Relaxed structures from a DFT study of N on O's site next to interstitial Cu in HfO2 (P21/c)

They can include metastable forms and reference structures, such as a clean host or a free molecule. Learned potentials proposed many of the starting structures, and made any amorphous part.

A periodic cell (CuHf48NO95, charge +2), relaxed in HSE06:
145
Lattice="-4.2463 10.3485 -5.2284 4.2463 10.3485 5.2284 11.134 -5.1742 -5.2284" pbc="T T T"
Hf 7.716 7.625 -8.926
O 6.174 6.448 -7.903
O 6.652 3.944 -7.698
O 6.696 9.082 -7.734
O 8.518 6.79 -7.054
O 8.534 1.716 -7.034
O 3.373 6.909 -7.028
Hf 5.073 2.778 -6.759
Hf 0.015 7.949 -6.802
Hf 5.071 8.007 -6.755
Hf 7.336 0.211 -6.318
Hf 2.215 5.377 -6.322
Hf 7.333 10.568 -6.305
O 9.001 4.37 -6.199
Hf 7.069 5.408 -6.174
O -1.115 9.503 -6.062
O 3.965 9.531 -6.055
O 9.058 -0.873 -6.031
O 3.947 4.313 -6.017
O 9.037 9.429 -6.027
O 10.881 6.509 -5.367
O 0.689 11.68 -5.384
O 10.964 -3.839 -5.3
O 5.772 1.349 -5.344
O 10.91 1.312 -5.335
O 0.644 6.493 -5.349
O 5.656 6.555 -5.27
O 5.766 11.698 -5.346
O 10.889 11.67 -5.338
O 1.24 8.963 -5.189
O 6.211 3.865 -5.076
O 6.246 9.028 -5.11
O 8.074 0.875 -4.43
O 2.925 5.994 -4.404
O 8.038 6.056 -4.442
O 2.94 11.206 -4.434
O 8.083 11.223 -4.435
Hf -0.178 10.101 -4.267
O -2.125 11.139 -4.271
Hf 9.783 -0.193 -4.152
Hf 4.616 4.943 -4.071
Hf 9.807 5.015 -4.145
Hf 4.673 10.145 -4.134
Hf 9.791 10.126 -4.141
Hf 9.78 15.305 -4.134
Hf 6.903 2.38 -3.704
Hf 12.023 2.373 -3.704
Hf 1.818 7.522 -3.7
Hf 6.877 7.579 -3.654
Hf 12.04 7.558 -3.703
Hf 1.81 12.74 -3.701
Hf 6.886 12.721 -3.71
Hf 11.998 12.702 -3.693
O 8.634 3.483 -3.489
O 8.62 -1.706 -3.417
O 3.466 3.434 -3.385
O 3.531 8.605 -3.432
O 8.608 8.637 -3.406
N -1.635 8.767 -3.407
O -1.653 13.782 -3.407
O 3.506 13.812 -3.414
O 8.61 13.802 -3.419
O 0.219 11.583 -2.752
O 5.338 1.264 -2.741
O 10.454 1.258 -2.73
O 0.198 6.445 -2.726
O 5.32 6.418 -2.691
O 10.45 6.433 -2.748
O 5.318 11.603 -2.723
O 10.442 11.601 -2.72
O 5.336 16.778 -2.746
Cu -2.135 10.337 -2.628
O 5.823 -1.244 -2.539
O 0.676 3.922 -2.495
O 5.793 3.91 -2.485
O 10.937 3.938 -2.526
O 0.781 9.079 -2.543
O 5.807 9.094 -2.482
O 10.933 9.093 -2.512
O 0.673 14.267 -2.493
O 5.811 14.267 -2.503
O 7.667 1.743 -1.842
O 12.763 1.709 -1.818
O 2.527 6.872 -1.811
O 7.64 6.892 -1.802
O 12.774 6.89 -1.819
O 2.517 12.073 -1.81
O 7.62 12.062 -1.813
O 2.526 17.241 -1.82
O 2.49 1.707 -1.736
Hf -0.845 7.92 -1.551
Hf -0.892 2.8 -1.527
Hf 4.228 2.795 -1.518
Hf 9.383 2.821 -1.548
Hf 4.238 7.967 -1.51
Hf 9.356 7.987 -1.524
Hf -0.855 13.18 -1.523
Hf 4.242 13.153 -1.517
Hf 6.511 0.235 -1.154
Hf 1.342 0.154 -1.08
Hf 1.349 5.379 -1.079
Hf 6.46 5.384 -1.077
Hf 11.595 5.393 -1.091
Hf 1.356 10.563 -1.099
Hf 6.449 10.561 -1.069
Hf 1.344 15.756 -1.083
O 3.054 4.295 -0.785
O 8.187 4.301 -0.818
O 13.312 4.307 -0.795
O 3.05 9.467 -0.797
O 8.178 9.49 -0.804
O 3.048 14.65 -0.791
O 4.884 6.499 -0.094
O 10.026 6.51 -0.125
O 4.874 11.675 -0.098
O 5.361 3.837 0.126
O 10.504 3.85 0.099
O 0.23 3.851 0.113
O 0.169 9.02 0.072
O 5.358 9.014 0.126
O 10.495 9.024 0.096
O 0.242 14.197 0.106
O 5.367 14.176 0.119
O 0.231 19.363 0.127
O 2.077 6.044 0.809
O 7.205 6.037 0.802
O 12.341 6.061 0.797
O 2.06 11.213 0.796
O 7.19 11.22 0.823
O 2.1 16.448 0.801
Hf 3.793 4.962 1.094
Hf 8.929 4.963 1.071
Hf 3.785 10.131 1.093
Hf 8.919 10.139 1.08
Hf 3.804 15.309 1.078
Hf 6.025 7.539 1.524
Hf 11.146 7.557 1.51
Hf 5.995 12.704 1.551
O 2.606 8.633 1.817
O 7.751 8.619 1.79
O 2.616 13.815 1.816
O 4.451 6.428 2.512
O 4.441 11.585 2.526
O 4.933 9.087 2.746
Hf 3.342 7.966 3.704

A periodic cell (CuHf48NO95, charge +1, net moment 1 μB), relaxed in HSE06:
145
Lattice="-4.2463 10.3485 -5.2284 4.2463 10.3485 5.2284 11.134 -5.1742 -5.2284" pbc="T T T"
Hf 7.752 7.575 -8.883
O 6.088 6.441 -7.924
O 6.677 3.942 -7.703
O 6.677 9.098 -7.734
O 8.546 1.721 -7.057
N 8.475 6.828 -7.01
O 3.358 6.92 -7.022
Hf 5.093 2.795 -6.753
Hf 0.007 7.939 -6.802
Hf 5.086 7.997 -6.757
Hf 2.267 10.575 -6.376
Hf 7.344 0.215 -6.321
Hf 2.216 5.382 -6.318
Hf 7.332 10.569 -6.307
Hf 7.119 5.443 -6.195
O 9.018 4.317 -6.09
O 9.055 -0.876 -6.029
O 3.942 4.318 -6.023
O -1.148 9.459 -6.044
O 3.959 9.519 -6.045
O 9.056 9.485 -6.031
O 5.774 1.333 -5.355
O 10.899 6.499 -5.352
O 0.677 11.661 -5.383
O 10.941 -3.847 -5.305
O 10.901 1.326 -5.338
O 0.639 6.494 -5.345
O 5.661 6.558 -5.269
O 5.764 11.695 -5.341
O 10.896 11.682 -5.332
O 1.219 8.969 -5.182
O 6.196 3.839 -5.072
O 6.248 9.032 -5.107
O 8.083 0.882 -4.441
O 2.927 6.002 -4.403
O 8 6.004 -4.354
O -2.103 11.178 -4.368
O 2.941 11.21 -4.435
O 8.08 11.226 -4.424
Hf -0.221 10.116 -4.29
Hf 9.794 -0.209 -4.145
Hf 4.635 4.946 -4.084
Hf 9.785 4.992 -4.149
Hf 4.672 10.144 -4.135
Hf 9.794 10.129 -4.142
Hf 9.784 15.312 -4.129
Hf 6.906 2.378 -3.709
Hf 12.03 2.376 -3.698
Hf 1.804 7.519 -3.696
Hf 6.879 7.572 -3.659
Hf 12.031 7.554 -3.705
Hf 1.799 12.741 -3.692
Hf 6.894 12.723 -3.704
Hf 12.008 12.701 -3.705
O 8.637 3.457 -3.453
O 8.601 -1.694 -3.414
O 3.472 3.441 -3.395
O 3.51 8.617 -3.423
O 8.615 8.628 -3.418
O -1.616 8.701 -3.417
O -1.645 13.811 -3.426
O 3.508 13.806 -3.415
O 8.616 13.805 -3.413
O 0.225 11.574 -2.761
O 5.341 1.263 -2.746
O 10.458 1.261 -2.73
O 0.196 6.431 -2.72
O 5.313 6.422 -2.689
O 10.447 6.438 -2.741
O 5.325 11.605 -2.723
O 10.463 11.613 -2.733
O 5.328 16.775 -2.745
Cu -2.092 10.378 -2.587
O 5.81 -1.246 -2.535
O 0.681 3.912 -2.496
O 5.797 3.914 -2.485
O 10.937 3.937 -2.52
O 0.711 9.076 -2.545
O 5.798 9.096 -2.485
O 10.93 9.1 -2.506
O 0.687 14.267 -2.51
O 5.81 14.27 -2.501
O 2.512 1.695 -1.778
O 7.663 1.733 -1.832
O 12.762 1.724 -1.809
O 2.514 6.881 -1.806
O 7.624 6.916 -1.779
O 12.772 6.889 -1.815
O 2.522 12.066 -1.811
O 7.631 12.068 -1.808
O 2.523 17.225 -1.823
Hf -0.889 2.8 -1.517
Hf 4.233 2.799 -1.528
Hf 9.381 2.816 -1.543
Hf -0.842 7.919 -1.52
Hf 4.233 7.97 -1.511
Hf 9.359 7.982 -1.526
Hf -0.926 13.152 -1.529
Hf 4.242 13.151 -1.519
Hf 1.339 0.185 -1.075
Hf 1.344 5.367 -1.073
Hf 6.461 5.389 -1.078
Hf 11.592 5.394 -1.092
Hf 1.345 10.566 -1.094
Hf 6.456 10.564 -1.075
Hf 1.33 15.731 -1.088
O 3.06 4.299 -0.799
O 8.186 4.305 -0.816
O 13.315 4.31 -0.796
O 3.044 9.468 -0.796
O 8.182 9.493 -0.81
O 3.047 14.643 -0.793
O 4.885 6.503 -0.095
O 10.016 6.508 -0.124
O 4.88 11.676 -0.101
O 5.362 3.828 0.115
O 10.502 3.848 0.104
O 0.226 3.859 0.112
O 0.207 9.011 0.084
O 5.358 9.016 0.124
O 10.495 9.021 0.097
O 0.238 14.198 0.119
O 5.365 14.179 0.117
O 0.252 19.366 0.136
O 2.076 6.047 0.807
O 7.197 6.03 0.808
O 12.324 6.053 0.798
O 2.074 11.223 0.795
O 7.196 11.22 0.813
O 2.091 16.427 0.796
Hf 3.799 4.959 1.095
Hf 8.927 4.96 1.073
Hf 3.789 10.133 1.092
Hf 8.921 10.137 1.075
Hf 3.795 15.303 1.082
Hf 6.019 7.538 1.528
Hf 11.145 7.555 1.514
Hf 6.002 12.706 1.543
O 2.612 8.636 1.819
O 7.745 8.62 1.791
O 2.614 13.813 1.822
O 4.443 6.429 2.514
O 4.445 11.591 2.523
O 4.933 9.089 2.746
Hf 3.348 7.974 3.707

A periodic cell (CuHf48NO95), relaxed in HSE06:
145
Lattice="-4.2463 10.3485 -5.2284 4.2463 10.3485 5.2284 11.134 -5.1742 -5.2284" pbc="T T T"
Hf 7.739 7.587 -8.906
Cu 8.259 4.838 -8.529
O 6.122 6.532 -7.936
N 6.727 3.955 -7.755
O 6.684 9.118 -7.733
O 8.542 1.678 -7.071
O 3.373 6.913 -7.023
O 8.499 6.881 -7.032
Hf 5.152 2.848 -6.787
Hf -0.012 7.969 -6.769
Hf 5.101 7.99 -6.747
Hf 7.334 0.209 -6.315
Hf 2.216 5.389 -6.316
Hf 2.237 10.572 -6.341
Hf 7.336 10.574 -6.312
Hf 7.256 5.405 -6.234
O 9.048 -0.89 -6.018
O 3.931 4.309 -6.017
O 9.051 4.3 -6.031
O -1.167 9.492 -6.04
O 3.936 9.504 -6.025
O 9.041 9.455 -6.022
O 5.781 1.351 -5.351
O 0.664 11.672 -5.356
O 10.938 -3.849 -5.338
O 10.892 1.336 -5.348
O 0.635 6.504 -5.342
O 5.722 6.533 -5.294
O 10.891 6.498 -5.347
O 5.766 11.686 -5.343
O 10.88 11.656 -5.344
O 6.225 3.867 -5.069
O 1.167 9.004 -5.134
O 6.245 9.025 -5.111
O -2.077 11.296 -4.458
O 8.088 0.896 -4.443
O 2.939 6.036 -4.418
O 8.076 6.057 -4.384
O 2.95 11.224 -4.426
O 8.085 11.225 -4.434
Hf -0.321 10.131 -4.191
Hf 9.787 -0.201 -4.14
Hf 4.652 4.961 -4.115
Hf 9.798 4.963 -4.146
Hf 4.671 10.14 -4.138
Hf 9.784 10.105 -4.146
Hf 9.809 15.307 -4.121
Hf 6.898 2.381 -3.704
Hf 12.025 2.377 -3.702
Hf 1.781 7.532 -3.694
Hf 12.027 7.541 -3.698
Hf 6.883 7.558 -3.676
Hf 11.971 12.638 -3.712
Hf 1.788 12.732 -3.695
Hf 6.903 12.72 -3.696
O -1.545 8.546 -3.499
O 8.591 -1.67 -3.395
O 3.478 3.466 -3.398
O 8.617 3.472 -3.412
O 3.497 8.63 -3.415
O 8.607 8.632 -3.4
O -1.659 13.827 -3.395
O 3.495 13.813 -3.413
O 8.58 13.833 -3.416
O 5.332 1.267 -2.738
O 10.451 1.27 -2.731
O 0.21 6.419 -2.724
O 5.32 6.429 -2.704
O 10.459 6.428 -2.726
O 0.213 11.599 -2.738
O 5.324 11.607 -2.727
O 10.439 11.56 -2.731
O 5.325 16.783 -2.731
O 5.798 -1.243 -2.509
O 0.679 3.909 -2.494
O 5.795 3.92 -2.481
O 10.938 3.922 -2.503
O 0.693 9.092 -2.509
O 5.805 9.099 -2.497
O 10.936 9.074 -2.5
O 0.669 14.259 -2.499
O 5.802 14.272 -2.499
O 2.525 1.703 -1.827
O 7.651 1.721 -1.824
O 12.772 1.707 -1.821
O 2.521 6.88 -1.811
O 7.63 6.898 -1.79
O 12.783 6.872 -1.817
O 2.52 12.062 -1.813
O 7.653 12.062 -1.826
O 2.511 17.238 -1.811
Hf -0.895 2.8 -1.524
Hf 4.233 2.805 -1.526
Hf 9.367 2.813 -1.529
Hf -0.896 7.966 -1.526
Hf 4.237 7.977 -1.522
Hf 9.362 7.97 -1.521
Hf -0.908 13.142 -1.528
Hf 4.24 13.148 -1.528
Hf 1.341 0.21 -1.133
Hf 1.332 5.388 -1.085
Hf 6.458 5.389 -1.075
Hf 11.597 5.386 -1.076
Hf 1.334 10.565 -1.086
Hf 6.477 10.577 -1.093
Hf 1.336 15.724 -1.091
O 3.042 4.289 -0.789
O 8.173 4.3 -0.796
O 13.307 4.288 -0.788
O 3.047 9.471 -0.802
O 8.185 9.479 -0.801
O 3.054 14.64 -0.807
O 4.883 6.503 -0.103
O 10.013 6.506 -0.113
O 4.892 11.679 -0.116
O 0.267 19.329 0.047
O 5.356 3.839 0.123
O 10.49 3.847 0.111
O 0.225 3.852 0.119
O 0.24 9.015 0.106
O 5.366 9.014 0.105
O 10.492 9.022 0.112
O 0.229 14.176 0.109
O 5.366 14.189 0.114
O 7.199 6.041 0.81
O 2.072 6.054 0.796
O 12.327 6.066 0.806
O 2.078 11.224 0.793
O 7.205 11.229 0.796
O 2.065 16.344 0.793
Hf 3.785 4.958 1.093
Hf 8.926 4.962 1.086
Hf 3.796 10.132 1.073
Hf 8.922 10.142 1.08
Hf 3.795 15.301 1.085
Hf 6.02 7.545 1.522
Hf 11.148 7.554 1.531
Hf 6.017 12.721 1.523
O 2.611 8.641 1.814
O 7.738 8.636 1.805
O 2.616 13.8 1.819
O 4.448 6.428 2.502
O 4.453 11.599 2.496
O 4.934 9.098 2.701
Hf 3.354 7.974 3.689

A periodic cell (CuHf48NO95, charge +2), relaxed in DD-r2SCAN (22% exact exchange):
145
Lattice="-4.2408 10.328 -5.2028 4.2408 10.328 5.2028 11.0645 -5.164 -5.2028" pbc="T T T"
Hf 7.656 7.609 -8.889
O 6.12 6.432 -7.863
O 6.607 3.938 -7.665
O 6.65 9.064 -7.702
O 8.46 1.73 -6.983
O 8.458 6.772 -7.02
O 3.323 6.916 -6.976
Hf -0.002 7.929 -6.771
Hf 5.032 2.769 -6.726
Hf 5.03 7.986 -6.723
Hf 7.282 0.206 -6.289
Hf 2.186 5.362 -6.294
Hf 7.278 10.542 -6.277
O 8.948 4.37 -6.17
Hf 7.018 5.394 -6.145
O -1.113 9.5 -6.053
O 9.012 -0.853 -6.02
O 3.929 4.328 -6.01
O 8.986 9.42 -6.015
O 3.948 9.534 -6.048
O 0.67 11.661 -5.357
O 10.888 -3.833 -5.272
O 5.724 1.346 -5.315
O 10.836 1.31 -5.306
O 0.621 6.483 -5.321
O 10.808 6.496 -5.339
O 10.815 11.647 -5.309
O 5.717 11.674 -5.315
O 5.611 6.541 -5.241
O 1.226 8.943 -5.172
O 6.17 3.851 -5.056
O 6.208 9.005 -5.091
O 8.008 0.849 -4.389
O 2.882 5.958 -4.364
O 7.977 6.029 -4.408
O 2.897 11.158 -4.395
O 8.019 11.18 -4.398
Hf -0.183 10.083 -4.25
O -2.131 11.107 -4.253
Hf 9.727 -0.193 -4.132
Hf 4.584 4.935 -4.052
Hf 9.748 5.005 -4.126
Hf 4.641 10.127 -4.115
Hf 9.734 10.107 -4.122
Hf 9.724 15.277 -4.116
Hf 6.859 2.377 -3.688
Hf 11.954 2.37 -3.689
Hf 1.799 7.509 -3.686
Hf 11.97 7.545 -3.688
Hf 1.79 12.716 -3.687
Hf 6.843 12.697 -3.693
Hf 11.927 12.68 -3.676
Hf 6.833 7.567 -3.639
O 8.595 3.456 -3.488
O 8.586 -1.727 -3.42
O 3.456 3.404 -3.392
O 3.521 8.565 -3.438
O 8.571 8.6 -3.407
N -1.632 8.747 -3.396
O -1.641 13.738 -3.41
O 3.496 13.761 -3.419
O 8.576 13.752 -3.421
O 5.3 1.258 -2.726
O 10.391 1.252 -2.713
O 0.184 6.43 -2.711
O 5.282 6.402 -2.675
O 10.387 6.418 -2.73
O 0.203 11.556 -2.738
O 5.28 11.577 -2.707
O 10.379 11.575 -2.704
O 5.299 16.74 -2.73
Cu -2.129 10.314 -2.619
O 5.795 -1.24 -2.533
O 0.673 3.915 -2.491
O 5.766 3.903 -2.479
O 10.884 3.93 -2.52
O 0.777 9.063 -2.537
O 5.778 9.078 -2.477
O 10.88 9.076 -2.507
O 0.67 14.238 -2.489
O 5.783 14.24 -2.499
O 12.684 1.723 -1.794
O 7.611 1.76 -1.815
O 2.496 6.88 -1.787
O 7.584 6.898 -1.776
O 12.694 6.895 -1.794
O 2.485 12.069 -1.786
O 7.564 12.06 -1.787
O 2.496 17.226 -1.796
O 2.462 1.723 -1.715
Hf -0.889 2.79 -1.521
Hf 4.206 2.786 -1.513
Hf 9.336 2.811 -1.541
Hf -0.845 7.902 -1.54
Hf 4.216 7.948 -1.505
Hf 9.309 7.966 -1.518
Hf -0.852 13.147 -1.52
Hf 4.22 13.122 -1.512
Hf 6.478 0.23 -1.153
Hf 1.335 0.152 -1.079
Hf 1.339 5.365 -1.078
Hf 6.426 5.368 -1.073
Hf 11.535 5.378 -1.089
Hf 1.347 10.537 -1.096
Hf 6.414 10.536 -1.066
Hf 1.335 15.721 -1.081
O 3.054 4.308 -0.805
O 8.161 4.312 -0.834
O 13.26 4.317 -0.811
O 3.05 9.469 -0.814
O 8.152 9.491 -0.82
O 3.046 14.64 -0.808
O 4.855 6.488 -0.091
O 9.971 6.497 -0.122
O 4.845 11.654 -0.095
O 0.238 3.84 0.104
O 5.343 3.828 0.118
O 10.461 3.838 0.092
O 0.178 9.001 0.066
O 5.341 8.994 0.118
O 10.452 9.001 0.089
O 5.349 14.145 0.11
O 0.25 14.166 0.098
O 0.238 19.322 0.12
O 2.056 6.011 0.819
O 7.158 6.002 0.815
O 12.269 6.026 0.809
O 2.04 11.17 0.808
O 7.145 11.176 0.835
O 2.082 16.399 0.81
Hf 3.781 4.955 1.086
Hf 8.892 4.955 1.065
Hf 3.774 10.113 1.086
Hf 8.881 10.121 1.073
Hf 3.792 15.282 1.072
Hf 6.001 7.526 1.514
Hf 11.096 7.543 1.5
Hf 5.97 12.681 1.539
O 2.614 8.594 1.788
O 7.735 8.58 1.76
O 2.624 13.767 1.788
O 4.432 6.411 2.502
O 4.423 11.559 2.516
O 4.924 9.069 2.724
Hf 3.34 7.946 3.684

A periodic cell (CuHf48NO95, charge +1, net moment 1 μB), relaxed in DD-r2SCAN (22% exact exchange):
145
Lattice="-4.2408 10.328 -5.2028 4.2408 10.328 5.2028 11.0645 -5.164 -5.2028" pbc="T T T"
Hf 7.687 7.563 -8.841
O 6.028 6.426 -7.879
O 6.629 3.939 -7.667
O 6.626 9.083 -7.699
O 8.47 1.735 -7.004
N 8.407 6.82 -6.968
O 3.305 6.929 -6.966
Hf -0.013 7.921 -6.768
Hf 5.049 2.788 -6.717
Hf 5.041 7.98 -6.721
Hf 7.287 0.212 -6.289
Hf 2.184 5.369 -6.286
Hf 7.275 10.545 -6.275
Hf 2.235 10.552 -6.345
Hf 7.061 5.431 -6.161
O 8.962 4.319 -6.062
O 9.006 -0.853 -6.015
O 3.921 4.335 -6.012
O -1.15 9.458 -6.029
O 3.937 9.524 -6.034
O 9.006 9.486 -6.018
O 0.654 11.645 -5.352
O 10.864 -3.837 -5.274
O 5.723 1.333 -5.322
O 10.825 1.326 -5.305
O 0.613 6.487 -5.314
O 10.823 6.488 -5.32
O 5.713 11.674 -5.307
O 10.82 11.662 -5.3
O 5.61 6.548 -5.236
O 1.201 8.951 -5.16
O 6.206 9.013 -5.085
O 6.152 3.828 -5.048
O 8.014 0.86 -4.397
O 2.881 5.969 -4.36
O 2.896 11.166 -4.392
O 8.012 11.184 -4.382
O 7.933 5.974 -4.312
Hf -0.232 10.1 -4.268
O -2.115 11.144 -4.34
Hf 9.734 -0.204 -4.121
Hf 4.599 4.941 -4.061
Hf 9.723 4.985 -4.125
Hf 4.637 10.129 -4.113
Hf 9.735 10.113 -4.12
Hf 9.723 15.286 -4.107
Hf 6.859 2.378 -3.689
Hf 11.958 2.376 -3.679
Hf 1.782 7.509 -3.678
Hf 11.958 7.543 -3.687
Hf 1.775 12.72 -3.674
Hf 6.847 12.702 -3.684
Hf 11.935 12.682 -3.683
Hf 6.832 7.562 -3.64
O 8.563 -1.711 -3.413
O 3.459 3.414 -3.397
O 8.597 3.431 -3.449
O 3.496 8.58 -3.425
O 8.576 8.591 -3.418
O -1.619 8.686 -3.402
O -1.634 13.765 -3.427
O 3.494 13.758 -3.416
O 8.579 13.757 -3.412
O 5.299 1.26 -2.726
O 10.392 1.258 -2.709
O 0.178 6.419 -2.702
O 5.271 6.408 -2.67
O 10.381 6.425 -2.72
O 0.206 11.55 -2.742
O 5.283 11.581 -2.703
O 10.396 11.591 -2.713
O 5.288 16.74 -2.725
Cu -2.093 10.359 -2.572
O 5.779 -1.239 -2.526
O 0.675 3.909 -2.488
O 5.766 3.91 -2.476
O 10.881 3.932 -2.511
O 0.702 9.062 -2.536
O 5.766 9.082 -2.476
O 10.874 9.085 -2.497
O 0.681 14.242 -2.501
O 5.779 14.245 -2.492
O 2.481 1.712 -1.754
O 12.679 1.742 -1.78
O 7.603 1.753 -1.801
O 2.479 6.891 -1.779
O 7.565 6.925 -1.751
O 12.689 6.898 -1.787
O 2.487 12.064 -1.784
O 7.571 12.069 -1.778
O 2.491 17.211 -1.798
Hf -0.89 2.793 -1.507
Hf 4.207 2.792 -1.52
Hf 9.33 2.809 -1.531
Hf -0.845 7.904 -1.507
Hf 4.207 7.952 -1.502
Hf 9.309 7.964 -1.517
Hf -0.926 13.122 -1.521
Hf 4.216 13.123 -1.51
Hf 1.327 0.185 -1.071
Hf 1.331 5.356 -1.068
Hf 6.423 5.377 -1.072
Hf 11.529 5.382 -1.087
Hf 1.332 10.544 -1.087
Hf 6.418 10.541 -1.069
Hf 1.317 15.699 -1.082
O 3.055 4.314 -0.814
O 8.157 4.32 -0.829
O 13.261 4.323 -0.809
O 3.04 9.472 -0.81
O 8.153 9.497 -0.824
O 3.042 14.635 -0.805
O 4.853 6.494 -0.088
O 9.959 6.498 -0.117
O 4.848 11.657 -0.095
O 5.341 3.822 0.111
O 10.456 3.839 0.1
O 0.23 3.851 0.108
O 0.212 8.994 0.081
O 5.338 8.998 0.119
O 10.449 9.001 0.093
O 0.243 14.17 0.115
O 5.344 14.151 0.112
O 0.255 19.328 0.132
O 2.053 6.017 0.822
O 7.149 5.999 0.823
O 12.249 6.021 0.814
O 2.051 11.182 0.81
O 7.147 11.178 0.827
O 2.072 16.383 0.808
Hf 3.783 4.954 1.092
Hf 8.886 4.955 1.07
Hf 3.774 10.117 1.089
Hf 8.881 10.122 1.071
Hf 3.78 15.278 1.078
Hf 5.991 7.528 1.521
Hf 11.092 7.544 1.508
Hf 5.974 12.686 1.535
O 2.617 8.6 1.794
O 7.725 8.585 1.764
O 2.618 13.769 1.797
O 4.42 6.416 2.508
O 4.422 11.568 2.516
O 4.922 9.074 2.727
Hf 3.343 7.956 3.691

A periodic cell (CuHf48NO95), relaxed in DD-r2SCAN (22% exact exchange):
145
Lattice="-4.2408 10.328 -5.2028 4.2408 10.328 5.2028 11.0645 -5.164 -5.2028" pbc="T T T"
Hf 7.677 7.572 -8.865
Cu 8.2 4.822 -8.479
O 6.067 6.514 -7.893
N 6.673 3.946 -7.717
O 6.635 9.1 -7.699
O 8.471 1.69 -7.022
O 3.322 6.918 -6.97
O 8.427 6.882 -6.984
Hf 5.106 2.836 -6.751
Hf -0.03 7.949 -6.736
Hf 5.058 7.971 -6.713
Hf 7.279 0.204 -6.285
Hf 2.185 5.374 -6.286
Hf 2.207 10.548 -6.312
Hf 7.281 10.548 -6.281
Hf 7.2 5.392 -6.204
O 9.001 -0.871 -6.006
O 3.906 4.318 -6.004
O 9 4.309 -6.018
O -1.165 9.49 -6.027
O 3.916 9.507 -6.015
O 8.993 9.455 -6.01
O 10.866 -3.842 -5.306
O 5.732 1.348 -5.32
O 10.817 1.334 -5.317
O 0.61 6.493 -5.312
O 5.672 6.521 -5.264
O 10.816 6.487 -5.316
O 10.805 11.635 -5.314
O 0.642 11.652 -5.327
O 5.716 11.664 -5.312
O 1.153 8.984 -5.116
O 6.207 9.004 -5.09
O 6.183 3.855 -5.046
O 8.021 0.874 -4.404
O 2.896 6.002 -4.378
O 2.907 11.178 -4.385
O 8.018 11.181 -4.395
O -2.081 11.264 -4.429
O 8.009 6.024 -4.345
Hf -0.328 10.113 -4.172
Hf 9.73 -0.199 -4.12
Hf 4.618 4.953 -4.093
Hf 9.739 4.955 -4.125
Hf 4.637 10.122 -4.117
Hf 9.726 10.087 -4.125
Hf 9.75 15.278 -4.1
Hf 6.852 2.379 -3.686
Hf 11.955 2.375 -3.685
Hf 1.761 7.52 -3.678
Hf 6.837 7.545 -3.659
Hf 11.957 7.529 -3.681
Hf 11.902 12.615 -3.694
Hf 1.767 12.71 -3.678
Hf 6.856 12.697 -3.679
O -1.542 8.521 -3.495
O 8.553 -1.688 -3.396
O 3.466 3.438 -3.4
O 8.579 3.444 -3.413
O 3.485 8.59 -3.418
O 8.569 8.593 -3.402
O -1.648 13.782 -3.394
O 3.483 13.762 -3.416
O 8.541 13.783 -3.418
O 5.292 1.261 -2.72
O 10.386 1.265 -2.713
O 0.194 6.405 -2.707
O 5.28 6.413 -2.686
O 10.394 6.412 -2.707
O 10.375 11.534 -2.713
O 0.198 11.573 -2.721
O 5.283 11.58 -2.709
O 5.285 16.747 -2.713
O 5.77 -1.239 -2.502
O 0.675 3.903 -2.487
O 5.766 3.913 -2.473
O 10.884 3.916 -2.496
O 0.688 9.075 -2.503
O 5.775 9.082 -2.49
O 10.882 9.057 -2.493
O 0.666 14.232 -2.492
O 5.772 14.245 -2.492
O 2.495 1.718 -1.804
O 7.593 1.738 -1.796
O 12.691 1.723 -1.795
O 2.489 6.887 -1.785
O 7.573 6.904 -1.763
O 12.702 6.877 -1.791
O 2.487 12.059 -1.786
O 7.595 12.056 -1.8
O 2.48 17.223 -1.785
Hf -0.892 2.79 -1.516
Hf 4.209 2.795 -1.518
Hf 9.319 2.804 -1.521
Hf -0.894 7.947 -1.519
Hf 9.313 7.95 -1.513
Hf 4.213 7.957 -1.514
Hf -0.906 13.112 -1.521
Hf 4.217 13.118 -1.52
Hf 1.332 0.207 -1.129
Hf 1.321 5.374 -1.081
Hf 6.422 5.375 -1.07
Hf 11.536 5.371 -1.072
Hf 1.323 10.541 -1.082
Hf 6.44 10.551 -1.088
Hf 1.325 15.689 -1.087
O 3.039 4.3 -0.803
O 8.146 4.312 -0.811
O 13.255 4.299 -0.802
O 3.044 9.473 -0.817
O 8.157 9.479 -0.815
O 3.052 14.632 -0.822
O 4.853 6.492 -0.098
O 9.958 6.494 -0.107
O 4.861 11.657 -0.11
O 0.275 19.29 0.046
O 0.231 3.841 0.113
O 5.336 3.83 0.118
O 10.445 3.837 0.105
O 0.245 8.994 0.1
O 5.346 8.993 0.099
O 10.448 9 0.106
O 0.236 14.146 0.103
O 5.345 14.158 0.108
O 2.051 6.022 0.809
O 7.152 6.007 0.825
O 12.256 6.033 0.82
O 2.056 11.18 0.807
O 7.158 11.185 0.809
O 2.044 16.293 0.805
Hf 3.772 4.951 1.088
Hf 8.887 4.955 1.081
Hf 3.782 10.115 1.068
Hf 8.884 10.124 1.074
Hf 3.781 15.274 1.08
Hf 5.994 7.533 1.514
Hf 11.097 7.541 1.523
Hf 5.991 12.699 1.514
O 2.618 8.603 1.787
O 7.72 8.598 1.778
O 2.623 13.752 1.792
O 4.428 6.413 2.494
O 4.432 11.574 2.488
O 4.924 9.081 2.683
Hf 3.351 7.955 3.672
